Relaxed point defects in BiAlO3 (R3c)

Each is one defect in a periodic cell, named by the atoms that it adds and removes. Nearby atoms may have rearranged, and its site needn't be the most stable one. Unless it was free, the lattice is the bulk crystal's, which may come from another functional.

Al in place of one O atom (Al17Bi16O47, charge +2, atomic moments summing to 0.8 μB), loosely relaxed in r2SCAN:
80
Lattice="-5.3726 -9.3057 0 -10.7452 0 0 -5.3726 -3.1019 -8.9054" pbc="T T T"
Al -18.824 -10.861 -8.264
Al -16.109 -6.206 -8.203
Al -10.741 -6.214 -8.193
Al -13.418 -10.898 -8.115
O -17.397 -11.587 -7.258
O -13.627 -9.224 -7.251
O -17.473 -7.235 -7.315
O -9.302 -6.939 -7.269
O -14.73 -2.615 -7.335
O -11.924 -11.446 -7.197
O -8.339 -9.371 -7.243
O -12.036 -7.174 -7.246
O -10.862 -4.608 -7.186
O -14.819 -11.609 -7.092
O -14.7 -6.768 -7.108
O -5.65 -4.678 -7.075
Bi -15.908 -9.455 -6.858
Bi -13.258 -4.428 -6.902
Bi -10.703 -9.349 -6.808
Bi -7.904 -4.934 -6.529
Al -8.111 -7.939 -6.16
Al -13.337 -7.788 -6.029
Al -5.401 -3.072 -5.968
Al -10.683 -3.099 -5.885
O -10.472 -10.794 -5.062
O -14.872 -8.44 -5.055
Bi -15.498 -6.097 -5.084
O -16.099 -10.756 -4.956
O -12.144 -8.779 -5.017
O -9.551 -8.359 -5.027
O -13.288 -6.192 -4.983
O -14.776 -4.019 -5.045
O -12.219 -3.742 -5.019
O -17.608 -8.491 -4.918
O -9.478 -4.063 -4.859
O -6.884 -3.594 -4.883
Bi -18.733 -10.854 -4.484
Bi -13.393 -10.769 -4.527
Bi -10.675 -6.165 -4.483
Al -6.949 -6.935 -3.913
Al -10.758 -9.337 -3.807
Al -16.11 -9.284 -3.726
Al -13.37 -4.608 -3.711
Al -8.116 -4.441 -3.607
O -5.62 -7.654 -2.886
O -6.72 -5.396 -2.899
O -9.337 -10.043 -2.773
O -10.905 -7.717 -2.775
O -14.697 -5.591 -2.802
O -11.929 -5.249 -2.772
O -13.593 -3.032 -2.784
O -6.651 -1.012 -2.838
O -17.438 -10.196 -2.706
O -14.64 -9.852 -2.746
O -9.377 -5.591 -2.74
O -8.318 -2.978 -2.623
Bi -13.469 -7.706 -2.341
Bi -5.339 -3.051 -2.33
Bi -10.719 -3.023 -2.262
Bi -8.561 -7.921 -2.13
Al -5.423 -6.238 -1.635
Al -10.827 -6.086 -1.452
Al -8.057 -1.501 -1.479
Al -2.692 -1.562 -1.45
O -13.133 -9.209 -0.597
O -14.93 -7.27 -0.633
O -6.964 -6.852 -0.571
O -12.341 -6.722 -0.572
O -5.383 -4.66 -0.623
O -10.529 -4.504 -0.561
O -4.169 -2.308 -0.576
O -12.173 -2.534 -0.521
O -6.752 -2.435 -0.509
O -9.596 -2.034 -0.483
O -8.007 -9.32 -0.385
O -9.66 -7.058 -0.357
Bi -7.844 -4.743 -0.169
Bi -13.419 -4.565 -0.175
Bi -5.422 -9.271 -0.119
Bi -5.354 -0.043 -0.017

Al in place of one O atom (Al17Bi16O47, charge +4, atomic moments summing to 0.7 μB), loosely relaxed in r2SCAN:
80
Lattice="-5.3726 -9.3057 0 -10.7452 0 0 -5.3726 -3.1019 -8.9054" pbc="T T T"
Al -18.862 -10.837 -8.161
Al -16.142 -6.227 -8.228
Al -13.438 -10.834 -8.067
Al -10.773 -6.211 -8.146
O -17.414 -7.282 -7.26
O -14.762 -2.571 -7.251
O -17.414 -11.581 -7.182
O -11.98 -11.544 -7.196
O -13.695 -9.232 -7.162
O -12.044 -7.189 -7.173
O -9.275 -6.815 -7.241
O -10.918 -4.599 -7.176
O -14.744 -11.776 -7.112
O -8.382 -9.293 -7.147
O -14.734 -6.802 -7.108
O -5.646 -4.7 -7.094
Bi -15.994 -9.278 -6.753
Bi -8.028 -4.495 -6.804
Bi -13.234 -4.413 -6.848
Bi -10.684 -9.3 -6.725
Al -8.131 -7.762 -6.05
Al -13.346 -7.774 -5.943
Al -10.715 -3.047 -5.867
Al -5.377 -3.029 -5.947
Bi -15.559 -6.016 -5.194
O -10.489 -10.771 -4.988
O -14.925 -8.402 -4.989
O -9.625 -8.302 -4.988
O -13.378 -6.159 -4.952
O -7.921 -6.141 -4.992
O -14.804 -4.003 -5.005
O -12.229 -3.719 -4.95
O -6.849 -3.636 -4.988
O -16.061 -10.735 -4.947
O -12.191 -8.748 -4.891
O -9.451 -4.04 -4.918
O -6.882 -8.498 -4.809
Bi -13.416 -10.701 -4.477
Bi -10.602 -6.16 -4.464
Bi -13.378 -1.56 -4.476
Al -6.842 -6.957 -3.826
Al -7.966 -4.441 -3.838
Al -16.139 -9.317 -3.669
Al -10.781 -9.305 -3.725
Al -13.402 -4.643 -3.658
O -6.851 -5.463 -2.785
O -2.945 -3.025 -2.772
O -14.639 -9.881 -2.722
O -9.304 -9.925 -2.719
O -5.641 -7.709 -2.733
O -14.728 -5.608 -2.697
O -11.933 -5.292 -2.704
O -8.314 -3.086 -2.675
O -12.056 -0.973 -2.688
O -6.648 -1.026 -2.747
O -10.837 -7.684 -2.646
Bi -13.59 -7.67 -2.291
Bi -10.712 -3.069 -2.277
Bi -5.36 -3.08 -2.269
Bi -8.507 -7.96 -2.045
Al -5.461 -6.23 -1.516
Al -2.698 -1.606 -1.469
Al -8.08 -1.545 -1.455
Al -10.989 -6.212 -1.345
O -10.474 -4.611 -0.603
O -4.214 -2.258 -0.562
O -13.219 -9.27 -0.494
O -14.957 -7.269 -0.541
O -12.405 -6.79 -0.458
O -6.972 -6.837 -0.464
O -5.373 -4.646 -0.545
O -12.213 -2.588 -0.491
O -6.804 -2.487 -0.464
O -9.624 -2.119 -0.517
O -8.009 -9.312 -0.439
O -9.628 -7.139 -0.416
Bi -16.12 -9.267 -0.093
Bi -7.885 -4.695 -0.1
Bi -2.742 -4.568 -0.079
Bi -5.495 -0.055 -0.018

Bi in place of one O atom (Al16Bi17O47, charge +1), loosely relaxed in r2SCAN:
80
Lattice="-5.3726 -9.3057 0 -10.7452 0 0 -5.3726 -3.1019 -8.9054" pbc="T T T"
Bi -10.717 -3.138 -8.878
Al -18.831 -10.949 -8.266
Al -10.726 -6.263 -8.216
Al -13.469 -10.899 -8.084
Al -16.136 -6.249 -8.115
O -8.461 -9.414 -7.453
O -17.422 -7.391 -7.297
O -11.969 -7.25 -7.262
O -9.215 -6.881 -7.344
O -14.752 -2.656 -7.291
O -17.378 -11.507 -7.198
O -13.605 -9.258 -7.22
O -10.912 -4.638 -7.183
O -14.805 -11.7 -7.065
O -11.994 -11.522 -7.144
O -14.609 -6.799 -7.15
O -5.699 -4.687 -7.073
Bi -16.051 -9.4 -6.793
Bi -10.839 -9.434 -6.843
Bi -13.3 -4.573 -6.795
Bi -8.026 -4.722 -6.731
Al -8.208 -8.096 -6.385
Al -13.308 -7.772 -6.047
Al -5.418 -3.149 -5.897
Al -10.714 -3.055 -5.842
O -9.578 -8.464 -5.176
O -17.676 -8.771 -5.121
O -10.513 -10.84 -5.022
O -12.157 -8.793 -4.998
O -14.864 -8.464 -5.05
O -13.006 -6.175 -5.012
O -14.74 -3.992 -4.969
O -12.21 -3.708 -4.988
O -16.025 -10.763 -4.872
Bi -15.444 -6.237 -4.76
O -9.505 -4.016 -4.813
O -6.94 -3.648 -4.843
Bi -18.834 -10.874 -4.509
Bi -13.456 -10.701 -4.497
Bi -7.396 -6.571 -4.487
Bi -10.628 -6.166 -4.512
Al -10.747 -9.324 -3.791
Al -16.147 -9.279 -3.652
Al -13.291 -4.58 -3.697
Al -8.184 -4.28 -3.484
O -16.192 -7.625 -2.86
O -9.306 -9.992 -2.778
O -10.771 -7.691 -2.807
O -11.843 -5.213 -2.757
O -6.649 -0.978 -2.791
O -14.638 -9.806 -2.694
O -14.554 -5.573 -2.704
O -13.519 -3.026 -2.721
O -17.453 -10.139 -2.643
O -9.292 -5.49 -2.587
O -6.68 -5.05 -2.609
O -8.416 -2.839 -2.598
Bi -13.486 -7.754 -2.318
Bi -5.397 -3.087 -2.326
Bi -10.801 -3.033 -2.21
Bi -8.343 -7.917 -2.12
Al -5.432 -6.25 -1.579
Al -10.757 -6.129 -1.469
Al -2.72 -1.569 -1.442
Al -8.07 -1.502 -1.422
O -14.893 -7.353 -0.645
O -12.281 -6.788 -0.605
O -5.126 -4.692 -0.569
O -4.216 -2.233 -0.566
O -13.118 -9.27 -0.524
O -6.907 -6.871 -0.533
O -10.511 -4.531 -0.502
O -6.784 -2.573 -0.534
O -9.576 -7.122 -0.383
O -12.2 -2.518 -0.445
O -9.608 -2.038 -0.42
O -8.052 -9.344 -0.342
Bi -13.481 -4.646 -0.314
Bi -8.016 -4.735 -0.157
Bi -10.791 -0.047 -0.059

Bi in place of one O atom (Al16Bi17O47, charge +3), relaxed in r2SCAN:
80
Lattice="-5.3726 -9.3057 0 -10.7452 0 0 -5.3726 -3.1019 -8.9054" pbc="T T T"
Bi -10.851 -3.149 -8.901
Al -18.82 -10.906 -8.254
Al -16.126 -6.247 -8.168
Al -10.712 -6.247 -8.194
Al -13.417 -10.836 -8.011
O -8.438 -9.405 -7.353
O -17.375 -7.4 -7.285
O -9.197 -6.88 -7.288
O -14.695 -2.65 -7.305
O -17.309 -11.499 -7.197
O -11.892 -11.412 -7.157
O -13.56 -9.203 -7.185
O -12.019 -7.122 -7.221
O -10.88 -4.613 -7.229
O -14.67 -6.743 -7.109
O -5.701 -4.642 -7.139
O -9.274 -2.483 -6.989
Bi -13.323 -4.555 -6.856
Bi -8.024 -4.515 -6.856
Bi -16.028 -9.335 -6.819
Bi -10.783 -9.338 -6.814
Al -8.106 -8.033 -6.325
Al -13.334 -7.742 -6.024
Al -5.391 -3.073 -5.951
Al -10.688 -3.077 -5.856
O -10.454 -10.76 -5.058
O -17.582 -8.82 -5.088
O -12.1 -8.683 -4.972
O -14.871 -8.406 -5.039
O -9.446 -8.318 -5.037
O -13.287 -6.17 -4.962
O -14.776 -4.009 -5.02
O -12.182 -3.814 -5.01
O -6.937 -3.604 -4.954
Bi -15.532 -6.14 -4.908
O -9.477 -4.151 -4.916
O -15.953 -10.824 -4.84
Bi -13.481 -10.62 -4.528
Bi -10.751 -6.098 -4.494
Bi -13.431 -1.583 -4.505
Bi -7.492 -6.852 -4.005
Al -10.75 -9.302 -3.778
Al -16.16 -9.298 -3.693
Al -13.359 -4.61 -3.702
Al -8.119 -4.255 -3.635
O -5.62 -7.582 -2.974
O -12.025 -10.276 -2.805
O -9.355 -10.145 -2.796
O -14.682 -5.599 -2.789
O -9.313 -5.541 -2.813
O -14.64 -9.728 -2.696
O -10.783 -7.725 -2.702
O -11.919 -5.303 -2.743
O -6.713 -5.114 -2.708
O -13.521 -3.078 -2.745
O -8.417 -2.833 -2.696
O -17.46 -10.173 -2.619
Bi -13.456 -7.686 -2.34
Bi -5.384 -3.014 -2.33
Bi -10.748 -3.077 -2.248
Bi -8.552 -8.184 -1.882
Al -5.452 -6.232 -1.609
Al -8.082 -1.483 -1.48
Al -10.769 -6.164 -1.432
Al -2.658 -1.7 -1.421
O -14.908 -7.303 -0.685
O -6.952 -6.907 -0.554
O -10.412 -4.561 -0.561
O -6.774 -2.508 -0.571
O -4.174 -2.328 -0.575
O -13.108 -9.256 -0.52
O -12.293 -6.775 -0.548
O -5.252 -4.702 -0.536
O -12.174 -2.671 -0.473
O -9.614 -2.043 -0.491
Bi -13.522 -4.647 -0.265
O -9.618 -7.091 -0.229
Bi -7.894 -4.738 -0.173
Bi -16.145 -9.322 -0.099
O -2.525 -0.264 -0.109

Bi in place of one O atom (Al16Bi17O47, charge +5), loosely relaxed in r2SCAN:
80
Lattice="-5.3726 -9.3057 0 -10.7452 0 0 -5.3726 -3.1019 -8.9054" pbc="T T T"
Al -18.878 -10.927 -8.178
Al -13.433 -10.771 -8.174
Al -10.816 -6.282 -8.165
Al -16.096 -6.225 -8.195
Bi -8.608 -4.367 -7.663
O -8.382 -9.409 -7.273
O -14.746 -2.713 -7.27
O -14.75 -11.709 -7.168
O -17.373 -11.555 -7.202
O -11.96 -11.487 -7.178
O -13.618 -9.224 -7.217
O -17.356 -7.299 -7.205
O -9.169 -6.872 -7.184
O -14.596 -6.776 -7.193
O -10.753 -4.622 -7.239
O -11.999 -7.167 -7.099
O -5.69 -4.748 -6.991
Bi -10.891 -9.363 -6.776
Bi -13.449 -4.594 -6.783
Bi -16.142 -9.38 -6.725
Al -8.21 -8.145 -6.1
Al -13.383 -7.792 -5.988
Al -10.724 -3.127 -5.903
Al -5.373 -3.094 -5.923
Bi -7.122 -5.625 -5.701
O -10.435 -10.804 -5.017
O -12.196 -8.839 -4.964
O -17.604 -8.726 -5.004
O -14.927 -8.43 -5.018
O -9.58 -8.321 -4.965
O -14.732 -4.066 -4.989
O -12.132 -3.907 -5.011
O -15.968 -10.838 -4.927
O -9.376 -4.207 -4.903
O -13.336 -6.283 -4.835
O -6.763 -3.651 -4.731
Bi -10.738 -6.103 -4.551
Bi -8.119 -10.883 -4.537
Bi -13.455 -10.773 -4.497
Bi -15.485 -6.357 -4.416
Al -16.152 -9.316 -3.687
Al -10.733 -9.313 -3.729
Al -13.308 -4.589 -3.679
Al -8.144 -4.436 -3.438
O -9.223 -9.931 -2.795
O -16.265 -7.648 -2.799
O -9.253 -5.768 -2.837
O -13.521 -3.02 -2.784
O -6.622 -1.071 -2.763
O -14.607 -9.85 -2.745
O -10.978 -7.771 -2.693
O -11.864 -5.256 -2.727
O -17.369 -10.199 -2.643
O -14.627 -5.547 -2.635
O -6.648 -5.191 -2.634
O -8.413 -2.967 -2.578
Bi -13.373 -7.792 -2.296
Bi -8.101 -7.742 -2.327
Bi -5.491 -3.152 -2.331
Bi -10.821 -2.991 -2.252
Al -2.689 -1.558 -1.608
Al -10.733 -6.163 -1.513
Al -5.418 -6.208 -1.46
Al -8.098 -1.552 -1.44
O -9.451 -7.158 -0.55
O -10.441 -4.571 -0.555
O -13.191 -9.275 -0.545
O -14.873 -7.292 -0.546
O -12.166 -6.923 -0.501
O -6.855 -6.949 -0.546
O -12.219 -2.569 -0.465
O -6.791 -2.585 -0.507
O -4.093 -2.266 -0.515
O -7.969 -9.338 -0.438
O -5.138 -4.668 -0.437
O -9.631 -2.041 -0.436
Bi -10.963 -8.979 -0.253
Bi -5.398 -9.192 -0.154
Bi -8.109 -4.61 -0.056
Bi -2.782 -4.601 -0.144

Bi in place of one O atom (Al16Bi17O47, charge -1), loosely relaxed in r2SCAN:
80
Lattice="-5.3726 -9.3057 0 -10.7452 0 0 -5.3726 -3.1019 -8.9054" pbc="T T T"
Al -18.825 -10.945 -8.272
Al -16.115 -6.254 -8.16
Al -10.73 -6.272 -8.231
Al -13.468 -10.86 -8.14
O -8.461 -9.4 -7.45
O -17.342 -7.503 -7.369
O -9.128 -6.831 -7.412
O -14.721 -2.677 -7.313
O -17.343 -11.479 -7.214
O -12.012 -11.512 -7.161
O -13.595 -9.235 -7.217
Bi -8.088 -4.714 -7.234
O -10.819 -4.631 -7.154
O -11.905 -7.167 -7.102
O -14.667 -6.722 -7.051
O -5.744 -4.655 -7.08
O -9.372 -2.46 -7.056
Bi -10.862 -9.335 -6.911
Bi -16.058 -9.447 -6.804
Bi -13.438 -4.653 -6.802
Al -8.077 -8.144 -6.283
Al -13.372 -7.754 -6.051
Al -5.485 -3.115 -5.894
Al -10.703 -3.124 -5.825
O -9.65 -8.471 -5.25
O -17.621 -9.041 -5.153
O -10.464 -10.817 -5.065
O -12.194 -8.786 -4.987
O -14.94 -8.44 -5.016
O -14.814 -4.045 -5.003
O -12.259 -3.751 -5.019
O -15.939 -10.845 -4.852
O -13.215 -6.195 -4.933
Bi -7.725 -6.235 -4.843
Bi -15.663 -6.289 -4.709
Bi -10.683 -6.231 -4.696
O -6.849 -3.353 -4.603
Bi -13.477 -1.633 -4.597
Bi -13.442 -10.72 -4.541
O -9.683 -3.942 -4.502
Al -10.714 -9.301 -3.846
Al -16.186 -9.309 -3.707
Al -13.339 -4.655 -3.72
Al -8.054 -4.293 -3.437
O -9.258 -9.959 -2.853
O -10.728 -7.647 -2.875
O -5.663 -7.608 -2.862
O -11.996 -10.263 -2.791
O -11.794 -5.217 -2.79
O -17.431 -10.188 -2.668
O -14.6 -5.62 -2.68
O -13.507 -3.078 -2.737
O -14.666 -9.761 -2.647
Bi -10.763 -3.153 -2.456
O -8.446 -2.862 -2.505
Bi -5.409 -2.965 -2.404
Bi -13.436 -7.781 -2.348
Bi -8.139 -7.795 -2.313
O -9.118 -5.5 -2.312
O -6.601 -4.889 -2.346
Al -10.707 -6.163 -1.488
Al -5.384 -6.185 -1.542
Al -2.685 -1.545 -1.534
Al -8.094 -1.497 -1.386
O -14.883 -7.381 -0.681
O -12.247 -6.811 -0.629
O -4.184 -2.193 -0.594
O -13.087 -9.251 -0.542
O -8.011 -9.283 -0.453
O -6.924 -6.815 -0.548
O -10.489 -4.501 -0.539
O -6.738 -2.534 -0.524
O -9.581 -7.184 -0.372
Bi -8.042 -4.76 -0.375
O -5.052 -4.765 -0.382
O -12.254 -2.485 -0.361
Bi -13.453 -4.65 -0.294
O -9.551 -1.991 -0.301
Bi -10.767 -0.078 -0.095
Bi -10.694 -9.3 -0.006

Bi in place of one O atom (Al16Bi17O47, charge +2, atomic moments summing to 0.9 μB), loosely relaxed in r2SCAN:
80
Lattice="-5.3726 -9.3057 0 -10.7452 0 0 -5.3726 -3.1019 -8.9054" pbc="T T T"
Bi -10.728 -3.142 -8.872
Al -18.815 -10.939 -8.273
Al -10.726 -6.258 -8.21
Al -16.133 -6.248 -8.145
Al -13.444 -10.893 -8.043
O -8.447 -9.422 -7.425
O -17.406 -7.385 -7.295
O -11.983 -7.224 -7.254
O -9.215 -6.901 -7.33
O -14.73 -2.652 -7.301
O -17.361 -11.516 -7.192
O -13.593 -9.247 -7.197
O -14.627 -6.792 -7.155
O -10.91 -4.636 -7.194
O -14.779 -11.716 -7.052
O -11.945 -11.482 -7.147
O -5.699 -4.686 -7.071
Bi -16.017 -9.388 -6.794
Bi -10.803 -9.395 -6.827
Bi -13.3 -4.531 -6.829
Bi -7.991 -4.728 -6.695
Al -8.151 -8.088 -6.378
Al -13.313 -7.766 -6.041
Al -5.408 -3.108 -5.917
Al -10.702 -3.057 -5.841
O -17.621 -8.796 -5.119
O -9.496 -8.417 -5.122
O -10.484 -10.805 -5.023
O -12.119 -8.741 -4.988
O -14.858 -8.412 -5.035
O -13.145 -6.175 -4.998
O -14.76 -3.998 -4.989
O -12.205 -3.735 -4.989
O -15.988 -10.77 -4.864
Bi -15.456 -6.182 -4.858
O -9.496 -4.057 -4.854
O -6.942 -3.595 -4.877
Bi -18.819 -10.866 -4.489
Bi -13.448 -10.66 -4.507
Bi -10.706 -6.132 -4.484
Bi -7.45 -6.692 -4.281
Al -10.738 -9.311 -3.776
Al -16.148 -9.278 -3.661
Al -13.331 -4.583 -3.705
Al -8.17 -4.25 -3.542
O -16.303 -7.631 -2.877
O -12.02 -10.275 -2.794
O -9.318 -10.028 -2.755
O -10.772 -7.695 -2.776
O -14.629 -5.613 -2.792
O -11.895 -5.25 -2.753
O -14.635 -9.765 -2.689
O -9.324 -5.496 -2.696
O -6.707 -5.095 -2.692
O -13.551 -3.056 -2.714
O -17.455 -10.171 -2.643
O -8.423 -2.824 -2.633
Bi -13.462 -7.743 -2.335
Bi -5.393 -3.065 -2.323
Bi -10.779 -3.033 -2.223
Bi -8.379 -8.008 -2.019
Al -5.444 -6.262 -1.604
Al -10.763 -6.144 -1.461
Al -2.709 -1.615 -1.422
Al -8.072 -1.492 -1.44
O -14.893 -7.343 -0.67
O -12.281 -6.789 -0.583
O -5.169 -4.696 -0.596
O -4.211 -2.267 -0.558
O -13.103 -9.272 -0.516
O -6.914 -6.872 -0.521
O -10.484 -4.541 -0.536
O -12.2 -2.575 -0.453
O -6.792 -2.562 -0.545
O -9.618 -2.035 -0.448
O -8.015 -9.399 -0.279
O -9.582 -7.118 -0.348
Bi -13.492 -4.654 -0.294
Bi -16.148 -9.323 -0.083
Bi -7.985 -4.726 -0.143

Bi in place of one O atom (Al16Bi17O47, charge +4, atomic moments summing to 0.9 μB), loosely relaxed in r2SCAN:
80
Lattice="-5.3726 -9.3057 0 -10.7452 0 0 -5.3726 -3.1019 -8.9054" pbc="T T T"
Al -18.883 -10.928 -8.182
Al -13.431 -10.762 -8.179
Al -10.819 -6.277 -8.166
Al -16.115 -6.228 -8.154
Bi -8.613 -4.355 -7.727
O -8.4 -9.406 -7.288
O -14.748 -2.708 -7.272
O -14.757 -11.671 -7.158
O -17.375 -11.549 -7.199
O -11.974 -11.519 -7.198
O -13.604 -9.224 -7.202
O -17.378 -7.322 -7.168
O -9.184 -6.868 -7.222
O -14.601 -6.794 -7.179
O -10.771 -4.63 -7.228
O -12.002 -7.171 -7.105
O -5.656 -4.763 -6.954
Bi -10.863 -9.336 -6.773
Bi -13.441 -4.605 -6.769
Bi -16.112 -9.41 -6.725
Al -8.151 -8.143 -6.12
Al -13.379 -7.788 -5.969
Al -10.707 -3.14 -5.906
Al -5.38 -3.11 -5.926
Bi -7.246 -5.584 -5.695
O -10.448 -10.802 -5.036
O -17.597 -8.813 -5.005
O -12.184 -8.827 -4.953
O -14.922 -8.441 -5.006
O -9.563 -8.33 -5.012
O -14.715 -4.037 -4.978
O -12.115 -3.918 -5.005
O -15.931 -10.862 -4.918
O -9.385 -4.186 -4.863
O -13.317 -6.267 -4.847
O -6.762 -3.632 -4.705
Bi -13.493 -1.604 -4.576
Bi -13.443 -10.783 -4.492
Bi -10.75 -6.083 -4.535
Bi -15.554 -6.352 -4.437
Al -16.147 -9.332 -3.695
Al -10.719 -9.305 -3.74
Al -13.323 -4.608 -3.682
Al -8.137 -4.439 -3.4
O -9.203 -9.944 -2.846
O -5.559 -7.664 -2.794
O -9.279 -5.723 -2.782
O -13.49 -3.034 -2.789
O -6.603 -1.065 -2.755
O -14.597 -9.84 -2.734
O -10.955 -7.775 -2.691
O -11.883 -5.278 -2.719
O -11.97 -0.934 -2.655
O -14.633 -5.561 -2.628
O -6.654 -5.18 -2.586
O -8.41 -2.949 -2.576
Bi -13.379 -7.779 -2.314
Bi -8.07 -7.727 -2.329
Bi -5.479 -3.136 -2.333
Bi -10.827 -2.997 -2.236
Al -2.689 -1.55 -1.645
Al -10.727 -6.153 -1.504
Al -5.415 -6.199 -1.461
Al -8.097 -1.549 -1.429
O -14.873 -7.306 -0.564
O -4.112 -2.297 -0.601
O -13.184 -9.275 -0.539
O -7.947 -9.277 -0.548
O -9.457 -7.132 -0.525
O -12.16 -6.944 -0.505
O -6.855 -6.914 -0.532
O -10.472 -4.571 -0.521
O -6.796 -2.593 -0.504
O -5.134 -4.68 -0.422
O -12.23 -2.544 -0.442
O -9.635 -2.051 -0.425
Bi -10.948 -8.964 -0.255
Bi -5.404 -9.203 -0.154
Bi -2.801 -4.579 -0.159
Bi -8.114 -4.612 -0.046

Bi in place of one Al atom (Al15Bi17O48, charge +2), loosely relaxed in r2SCAN:
80
Lattice="-5.3726 -9.3057 0 -10.7452 0 0 -5.3726 -3.1019 -8.9054" pbc="T T T"
Al -18.763 -10.85 -8.193
Al -13.454 -10.828 -8.194
Al -16.13 -6.241 -8.197
Al -10.745 -6.206 -8.227
O -5.793 -4.625 -7.358
O -11.856 -11.274 -7.345
O -14.575 -2.703 -7.344
O -17.251 -11.447 -7.229
O -8.295 -9.292 -7.177
O -13.692 -9.214 -7.234
O -17.398 -7.251 -7.227
O -12.032 -7.136 -7.202
O -9.291 -6.858 -7.204
O -14.644 -6.775 -7.178
O -10.906 -4.613 -7.213
O -9.28 -2.543 -7.17
Bi -16.121 -9.312 -6.75
Bi -10.699 -9.077 -6.785
Bi -13.26 -4.812 -6.782
Bi -8.277 -4.73 -6.78
Bi -5.373 -3.107 -5.998
Al -13.446 -7.774 -5.933
Al -8.036 -7.763 -5.931
Al -10.752 -3.083 -5.932
O -10.358 -10.689 -4.962
O -12.141 -8.757 -4.997
O -14.916 -8.397 -4.959
O -9.558 -8.3 -4.958
O -13.149 -6.2 -4.952
O -7.834 -6.147 -4.996
O -14.814 -4.302 -4.968
O -9.537 -4.137 -4.955
O -12.262 -3.725 -5.005
O -7.073 -3.637 -4.979
O -15.924 -10.816 -4.946
O -17.512 -8.721 -4.949
Bi -18.683 -10.836 -4.482
Bi -13.501 -10.76 -4.482
Bi -16.158 -6.308 -4.482
Bi -10.742 -6.202 -4.484
Al -16.114 -9.306 -3.706
Al -10.727 -9.269 -3.688
Al -13.406 -4.684 -3.69
Al -8.098 -4.658 -3.689
O -6.55 -5.229 -2.794
O -2.937 -3.052 -2.799
O -6.617 -1.019 -2.789
O -14.621 -9.869 -2.718
O -9.213 -9.885 -2.738
O -10.979 -7.701 -2.723
O -5.621 -7.723 -2.723
O -14.691 -5.685 -2.735
O -9.32 -5.66 -2.718
O -11.925 -5.248 -2.721
O -8.321 -3.033 -2.746
O -11.975 -1.006 -2.712
Bi -8.092 -7.761 -2.295
Bi -13.417 -7.728 -2.294
Bi -10.732 -3.129 -2.302
Bi -5.376 -3.109 -2.27
Al -10.744 -6.206 -1.478
Al -5.385 -6.194 -1.49
Al -2.689 -1.572 -1.488
Al -8.043 -1.547 -1.49
O -13.12 -9.242 -0.566
O -6.934 -6.757 -0.575
O -12.186 -2.637 -0.568
O -7.788 -9.27 -0.521
O -14.869 -7.238 -0.525
O -9.504 -7.234 -0.51
O -12.258 -6.771 -0.518
O -10.475 -4.622 -0.512
O -5.17 -4.616 -0.523
O -6.783 -2.531 -0.526
O -4.177 -2.18 -0.534
O -9.586 -2.121 -0.536
Bi -16.114 -9.299 -0.298
Bi -10.738 -9.273 -0.085
Bi -13.407 -4.668 -0.084
Bi -8.079 -4.663 -0.087

Bi in place of one Al atom (Al15Bi17O48, charge +1, atomic moments summing to 0.9 μB), loosely relaxed in r2SCAN:
80
Lattice="-5.3726 -9.3057 0 -10.7452 0 0 -5.3726 -3.1019 -8.9054" pbc="T T T"
Al -18.756 -10.856 -8.196
Al -13.453 -10.819 -8.196
Al -16.139 -6.243 -8.201
Al -10.746 -6.206 -8.22
O -11.861 -11.241 -7.373
O -5.819 -4.645 -7.384
O -14.545 -2.713 -7.37
O -17.236 -11.442 -7.237
O -8.288 -9.3 -7.161
O -13.703 -9.204 -7.242
O -17.402 -7.265 -7.236
O -12.038 -7.139 -7.215
O -9.288 -6.863 -7.217
O -14.655 -6.774 -7.163
O -10.907 -4.608 -7.227
O -9.276 -2.534 -7.155
Bi -10.687 -9.113 -6.774
Bi -13.293 -4.801 -6.774
Bi -8.256 -4.705 -6.775
Bi -16.119 -9.308 -6.749
Al -13.436 -7.777 -5.937
Al -8.036 -7.753 -5.934
Al -10.759 -3.09 -5.937
Bi -5.375 -3.106 -5.909
O -10.29 -10.56 -4.958
O -12.142 -8.763 -5.009
O -14.912 -8.4 -4.957
O -7.824 -6.143 -5.009
O -14.733 -4.418 -4.959
O -12.267 -3.718 -5.018
O -7.217 -3.641 -4.967
O -15.927 -10.817 -4.943
O -17.509 -8.716 -4.946
O -9.546 -8.235 -4.941
O -13.097 -6.24 -4.937
O -9.599 -4.163 -4.94
Bi -18.682 -10.831 -4.491
Bi -13.507 -10.762 -4.494
Bi -16.154 -6.315 -4.492
Bi -10.745 -6.206 -4.512
Al -16.114 -9.305 -3.695
Al -10.717 -9.257 -3.686
Al -13.398 -4.7 -3.687
Al -8.116 -4.658 -3.687
O -6.542 -5.219 -2.81
O -2.947 -3.049 -2.815
O -6.614 -1.034 -2.808
O -14.619 -9.874 -2.719
O -9.207 -9.871 -2.719
O -10.995 -7.703 -2.717
O -5.615 -7.719 -2.723
O -14.682 -5.696 -2.717
O -9.312 -5.676 -2.713
O -11.917 -5.236 -2.717
O -8.341 -3.034 -2.73
O -11.979 -1.003 -2.712
Bi -8.087 -7.762 -2.299
Bi -13.419 -7.731 -2.299
Bi -10.734 -3.126 -2.304
Bi -5.376 -3.109 -2.268
Al -10.743 -6.206 -1.484
Al -5.379 -6.198 -1.494
Al -2.689 -1.566 -1.492
Al -8.049 -1.549 -1.497
O -13.092 -9.243 -0.588
O -6.946 -6.734 -0.596
O -12.2 -2.658 -0.589
O -7.8 -9.271 -0.512
O -14.862 -7.224 -0.516
O -9.508 -7.238 -0.51
O -12.258 -6.766 -0.517
O -10.471 -4.625 -0.512
O -5.18 -4.61 -0.535
O -6.776 -2.528 -0.541
O -4.178 -2.191 -0.547
O -9.581 -2.13 -0.53
Bi -16.115 -9.299 -0.198
Bi -10.729 -9.285 -0.09
Bi -13.42 -4.672 -0.086
Bi -8.078 -4.649 -0.089
